Relaxed surfaces of MgPdZn2 (Fm-3m)

Miller indices refer to the conventional cell with roughly a = 6.2 Å. A slab's termination, or an adsorbate's site, needn't be the most stable one. Unless it was free, the lattice is the bulk crystal's, which may come from another functional.

A (311) slab (14 Mg, 14 Pd and 28 Zn atoms), relaxed in r2SCAN+rVV10 with the first 22 atoms held:
56
Lattice="7.5617 0 0 2.5206 8.3598 0 0 0 27.351" pbc="T T F"
Zn 6.301 2.66 11.349
Zn 7.562 6.84 11.349
Pd 3.781 3.42 11.814
Pd 5.041 7.6 11.814
Zn 0 0 12.279
Zn 1.26 4.18 12.279
Mg 5.041 0.76 12.745
Mg 6.301 4.94 12.745
Zn 2.521 1.52 13.21
Zn 3.781 5.7 13.21
Pd 7.562 2.28 13.676
Pd 8.822 6.46 13.676
Zn 5.041 3.04 14.141
Zn 6.301 7.22 14.141
Mg 2.521 3.8 14.606
Mg 3.781 7.98 14.606
Zn 6.301 0.38 15.072
Zn 7.562 4.56 15.072
Pd 3.781 1.14 15.537
Pd 5.041 5.32 15.537
Zn 1.26 1.9 16.002
Zn 2.521 6.08 16.002
Mg 5.635 7.46 7.35
Mg 2.601 8.324 7.329
Zn 5.054 0.867 7.969
Zn 6.204 4.921 8.011
Pd 2.301 1.531 8.213
Zn 1.658 4.07 8.154
Pd 3.604 5.815 8.197
Zn 8.295 6.573 8.446
Zn 7.145 2.431 8.518
Mg 4.214 3.276 9.002
Zn 3.96 7.924 9.598
Pd 6.484 0.306 10.071
Pd 7.571 4.539 10.127
Zn 3.878 0.805 10.259
Zn 5.156 5.516 10.336
Mg 2.468 5.864 10.631
Mg 1.422 2.082 10.674
Mg 6.14 2.478 16.677
Mg 7.614 7.055 16.72
Zn 4.927 7.404 17.015
Zn 3.684 3.755 17.092
Pd 7.553 0.021 17.224
Pd 8.64 4.254 17.28
Zn 6.123 4.996 17.753
Mg 3.347 1.284 18.349
Zn 7.978 2.129 18.833
Zn 9.349 6.346 18.905
Pd 5.26 3.029 19.138
Zn 5.903 0.49 19.197
Pd 6.479 7.105 19.154
Zn 3.879 7.999 19.34
Zn 2.508 3.692 19.382
Mg 7.482 4.596 20.022
Mg 4.448 5.46 20.001

A (211) slab (9 Mg, 9 Pd and 18 Zn atoms), relaxed in r2SCAN+rVV10 with the first 12 atoms held:
36
Lattice="4.3658 0 0 0 10.6939 0 0 0 24.4023" pbc="T T F"
Pd 2.183 1.782 10.941
Zn 2.183 4.456 10.941
Mg 2.183 7.129 10.941
Zn 2.183 9.803 10.941
Zn 0 0.891 12.201
Mg 0 3.565 12.201
Zn 0 6.238 12.201
Pd 0 8.912 12.201
Mg 2.183 0 13.461
Zn 2.183 2.673 13.461
Pd 2.183 5.347 13.461
Zn 2.183 8.02 13.461
Zn 2.183 0.075 7.24
Mg 0 6.925 7.254
Zn 0 9.57 7.327
Pd 0 1.511 7.371
Zn 0 4.209 7.55
Mg 2.183 2.675 8.177
Zn 2.183 5.596 8.305
Pd 2.183 8.353 8.314
Mg 0 0.291 9.635
Zn 0 2.919 9.735
Zn 0 8.248 9.719
Pd 0 5.592 9.814
Pd 0 1.537 14.588
Zn 0 4.211 14.668
Zn 0 9.575 14.683
Mg 0 6.838 14.768
Zn 2.183 1.533 16.098
Pd 2.183 9.47 16.088
Mg 2.183 4.454 16.226
Zn 0 2.92 16.852
Pd 0 5.618 17.031
Mg 0 0.204 17.148
Zn 0 8.253 17.076
Zn 2.183 7.055 17.162

A (100) slab (10 Mg, 10 Pd and 20 Zn atoms), relaxed in r2SCAN+rVV10 with the first 20 atoms held:
40
Lattice="4.3658 0 0 0 8.7315 0 0 0 29.7553" pbc="T T F"
Pd 0 0 11.791
Mg 2.183 2.183 11.791
Pd 0 4.366 11.791
Mg 2.183 6.549 11.791
Zn 2.183 0 13.334
Zn 0 2.183 13.334
Zn 2.183 4.366 13.334
Zn 0 6.549 13.334
Mg 0 0 14.878
Pd 2.183 2.183 14.878
Mg 0 4.366 14.878
Pd 2.183 6.549 14.878
Zn 2.183 0 16.421
Zn 0 2.183 16.421
Zn 2.183 4.366 16.421
Zn 0 6.549 16.421
Pd 0 0 17.965
Mg 2.183 2.183 17.965
Pd 0 4.366 17.965
Mg 2.183 6.549 17.965
Mg 0 1.529 7.375
Zn 2.183 8.665 7.555
Zn 0 7.386 7.767
Mg 0 4.44 8.511
Pd 2.183 2.298 8.766
Pd 2.183 6.445 8.873
Zn 2.183 0.03 10.147
Zn 0 2.102 10.178
Zn 2.183 4.339 10.258
Zn 0 6.615 10.255
Zn 0 2.116 19.5
Zn 2.183 4.392 19.498
Zn 0 6.629 19.577
Zn 2.183 8.701 19.608
Pd 2.183 2.286 20.882
Pd 2.183 6.433 20.989
Mg 0 4.292 21.244
Zn 0 1.345 21.989
Zn 2.183 0.066 22.201
Mg 0 7.202 22.38

A (110) slab (7 Mg, 7 Pd and 14 Zn atoms), relaxed in r2SCAN+rVV10 with the first 12 atoms held:
28
Lattice="4.3658 0 0 0 6.1741 0 0 0 27.4173" pbc="T T F"
Mg 0 0 11.526
Zn 2.183 1.544 11.526
Pd 0 3.087 11.526
Zn 2.183 4.631 11.526
Pd 2.183 0 13.709
Zn 0 1.544 13.709
Mg 2.183 3.087 13.709
Zn 0 4.631 13.709
Mg 0 0 15.892
Zn 2.183 1.544 15.892
Pd 0 3.087 15.892
Zn 2.183 4.631 15.892
Mg 0 0 6.7
Zn 2.183 1.624 7.108
Zn 2.183 4.55 7.108
Pd 0 3.087 7.322
Zn 0 1.41 9.219
Zn 0 4.764 9.219
Mg 2.183 3.087 9.363
Pd 2.183 0 9.457
Pd 2.183 0 17.96
Mg 2.183 3.087 18.054
Zn 0 1.41 18.198
Zn 0 4.764 18.198
Pd 0 3.087 20.096
Zn 2.183 1.624 20.309
Zn 2.183 4.55 20.309
Mg 0 0 20.718

A (311) slab (7 Mg, 7 Pd and 14 Zn atoms), relaxed in r2SCAN+rVV10 with the first 10 atoms held:
28
Lattice="4.3658 0 0 -2.1829 7.2398 0 0 0 26.8856" pbc="T T F"
Zn 0 5.265 11.349
Pd 0 2.633 11.814
Zn 0 0 12.279
Mg 2.183 4.607 12.745
Zn 2.183 1.974 13.21
Pd 0 6.582 13.676
Zn 0 3.949 14.141
Mg 0 1.316 14.606
Zn 2.183 5.923 15.072
Pd 2.183 3.291 15.537
Mg -0.003 3.238 6.894
Mg -0.003 0.147 7.596
Zn 2.18 4.538 7.916
Pd 2.179 1.945 8.053
Zn -0.001 5.8 8.554
Zn -0.003 2.138 9.411
Pd 2.183 6.053 10.059
Zn 2.179 3.437 10.316
Mg 2.181 0.678 10.554
Zn 2.184 0.819 16.21
Mg 0.002 5.286 16.685
Zn 0 2.606 16.93
Pd 2.184 7.185 17.191
Mg 2.183 2.827 18.602
Zn 0.001 7.066 18.914
Pd 0.001 4.216 19.067
Zn 2.184 5.594 19.204
Zn 0 1.358 19.333

A (531) slab (10 Mg, 10 Pd and 20 Zn atoms), relaxed in r2SCAN+rVV10 with the first 16 atoms held:
40
Lattice="7.5617 0 0 -1.2603 7.456 0 0 0 24.4953" pbc="T T F"
Zn 6.301 6.178 10.291
Pd 6.301 1.065 10.552
Zn 5.041 3.408 10.813
Mg 3.781 5.752 11.074
Zn 3.781 0.639 11.334
Pd 2.521 2.982 11.595
Zn 1.26 5.326 11.856
Mg 1.26 0.213 12.117
Zn 0 2.556 12.378
Pd 6.301 4.9 12.639
Zn 5.041 7.243 12.9
Mg 5.041 2.13 13.161
Zn 3.781 4.474 13.422
Pd 2.521 6.817 13.683
Zn 2.521 1.704 13.944
Mg 1.26 4.048 14.204
Zn 2.262 0.359 7.516
Mg 7.147 0.067 7.621
Pd 0.968 2.717 7.658
Zn -0.252 5.125 7.66
Zn 2.367 4.996 7.969
Zn 6.056 2.578 8.311
Pd 4.878 4.945 8.605
Zn 3.461 7.37 8.695
Mg 3.395 2.598 8.82
Pd 1.235 6.551 9.708
Zn 1.175 1.347 9.781
Mg 0.286 3.846 9.975
Pd -0.003 1.408 14.516
Zn -0.199 6.428 14.453
Zn 6.203 3.721 14.864
Zn 5.277 0.711 15.482
Pd 3.836 2.93 15.727
Mg 4.613 5.557 16.035
Mg 1.653 7.343 16.412
Zn 1.359 2.318 16.559
Pd -0.128 5.098 16.592
Zn 0.122 0.062 16.741
Zn 2.267 4.571 16.999
Mg 6.203 2.646 17.255

A (331) slab (16 Mg, 16 Pd and 32 Zn atoms), relaxed in r2SCAN+rVV10 with the first 22 atoms held:
64
Lattice="8.7315 0 0 2.1829 9.515 0 0 0 25.6515" pbc="T T F"
Zn 2.183 2.504 11.055
Zn 6.549 2.504 11.055
Mg 4.366 1.002 11.409
Mg 8.732 1.002 11.409
Zn 4.366 9.014 11.763
Zn 8.732 9.014 11.763
Pd 2.183 7.512 12.118
Pd 6.549 7.512 12.118
Zn 4.366 6.009 12.472
Zn 8.732 6.009 12.472
Mg 2.183 4.507 12.826
Mg 6.549 4.507 12.826
Zn 4.366 3.005 13.18
Zn 8.732 3.005 13.18
Pd 2.183 1.502 13.534
Pd 6.549 1.502 13.534
Zn 0 0 13.888
Zn 4.366 0 13.888
Mg 4.366 8.013 14.242
Mg 8.732 8.013 14.242
Zn 2.183 6.51 14.596
Zn 6.549 6.51 14.596
Mg 0.017 0.03 7.405
Zn 4.383 7.826 7.552
Zn 8.729 7.82 7.56
Mg 6.532 3.329 7.859
Pd 6.557 6.423 8.048
Pd 2.192 6.529 7.98
Mg 2.21 3.432 8.238
Zn 4.372 5.023 8.283
Zn 8.744 5.016 8.285
Zn 6.548 9.005 8.502
Zn 4.4 2.028 8.934
Zn 8.696 2.217 8.994
Pd 6.645 0.549 9.276
Pd 2.094 0.551 9.31
Zn 2.185 8.366 9.761
Mg 4.762 7.1 10.04
Mg 8.34 7.097 10.044
Zn 6.549 5.033 10.162
Zn 2.21 5.538 10.298
Pd 4.301 3.969 10.827
Pd 8.811 4.021 10.854
Pd 4.43 5.045 14.825
Pd 8.652 4.994 14.797
Zn 6.522 3.476 15.354
Zn 2.183 3.981 15.489
Mg 3.969 1.914 15.612
Mg 9.124 1.917 15.607
Zn 6.547 0.648 15.891
Pd 6.638 8.463 16.342
Pd 2.087 8.465 16.376
Zn 8.767 6.797 16.657
Zn 4.332 6.986 16.717
Zn 2.183 0.009 17.15
Zn 4.359 3.991 17.369
Zn 8.719 3.998 17.367
Mg 6.522 5.582 17.413
Pd 2.175 2.591 17.603
Pd 6.539 2.485 17.672
Mg 2.199 5.686 17.793
Zn 4.349 1.188 18.1
Zn 8.734 1.194 18.092
Mg 8.715 8.984 18.247

A (210) slab (16 Mg, 16 Pd and 32 Zn atoms), relaxed in r2SCAN+rVV10 with the first 20 atoms held:
64
Lattice="7.5617 0 0 -2.5206 11.2724 0 0 0 25.3646" pbc="T T F"
Zn 2.521 0.564 11.302
Zn 3.781 3.382 11.302
Zn 5.041 6.2 11.302
Zn -1.26 9.018 11.302
Pd 0 0 11.992
Mg 1.26 2.818 11.992
Pd 2.521 5.636 11.992
Mg 3.781 8.454 11.992
Zn 6.301 2.254 12.682
Zn 0 5.073 12.682
Zn 1.26 7.891 12.682
Zn 2.521 10.709 12.682
Pd 3.781 1.691 13.373
Mg 5.041 4.509 13.373
Pd -1.26 7.327 13.373
Mg 0 10.145 13.373
Zn 1.26 1.127 14.063
Zn 2.521 3.945 14.063
Zn 3.781 6.763 14.063
Zn 5.041 9.582 14.063
Zn 2.555 4.018 7.456
Zn 3.712 6.548 7.458
Zn 4.503 2.277 7.576
Mg 3.101 9.21 7.56
Zn -1.214 6.43 7.659
Mg -0.333 3.573 7.909
Pd 1.252 6.124 7.975
Pd 6.25 0.6 8.139
Zn 0.374 8.545 8.388
Zn 1.277 11.064 8.456
Mg -1.387 10.661 8.804
Mg 4.576 4.674 9.096
Pd 2.591 2.102 9.268
Pd 5.117 7.996 9.252
Zn 0.138 1.676 9.904
Zn 1.552 4.447 9.89
Zn 2.635 7.263 9.853
Zn 3.756 10.145 10.009
Mg 5.067 1.279 10.433
Mg -0.039 6.646 10.379
Pd 6.472 3.899 10.717
Pd 1.264 9.534 10.712
Pd -0.17 3.428 14.648
Pd 2.517 9.065 14.653
Mg 1.235 6.048 14.932
Mg 6.34 0.681 14.985
Zn 0.025 8.455 15.355
Zn 3.667 0.064 15.512
Zn 4.749 2.88 15.475
Zn 6.164 5.651 15.461
Pd 3.71 5.225 16.096
Pd -1.336 10.604 16.112
Mg 1.725 2.653 16.268
Mg 5.168 7.938 16.56
Zn 2.503 7.536 16.909
Zn 3.407 10.055 16.977
Pd 0.052 6.727 17.226
Pd 5.049 1.203 17.39
Mg 6.635 3.754 17.456
Zn -0.046 0.897 17.706
Zn 1.799 5.05 17.789
Mg 0.68 9.389 17.805
Zn 2.589 0.779 17.907
Zn 3.746 3.309 17.909
